Relaxed structures: Cu3Sb with Bi on 1 of 6 Sb sites

The cell and atoms relaxed within their starting symmetry. The learned potential PET-MAD chose the sites of any additives.

The crystal (BiCu18Sb5), relaxed in r2SCAN:
24
Lattice="6.7053 -0.14 0.2282 2.7593 6.2786 0.0339 1.1776 1.2585 8.4539" pbc="T T T"
Cu 6.222 1.243 0.573
Cu 7.092 5.765 0.874
Sb 4.158 5.698 1.023
Cu 2.018 4.036 1.216
Sb 3.987 1.97 1.899
Cu 6.198 3.609 1.896
Cu 1.126 1.827 2.277
Cu 8.697 6.198 2.782
Cu 6.068 5.935 3.18
Cu 4.156 4.197 3.481
Cu 5.782 2.267 3.968
Sb 7.997 3.896 4.06
Cu 3.297 2.001 4.553
Sb 3.912 6.647 4.75
Cu 7.688 6.357 5.084
Cu 5.776 4.676 5.378
Cu 3.342 4.293 5.968
Cu 1.599 2.515 6.385
Bi 5.335 2.259 6.73
Cu 5.889 6.856 6.801
Sb 7.911 4.868 7.705
Cu 10.116 6.486 7.673
Cu 5.022 4.76 7.888
Cu 3.133 3.102 8.286
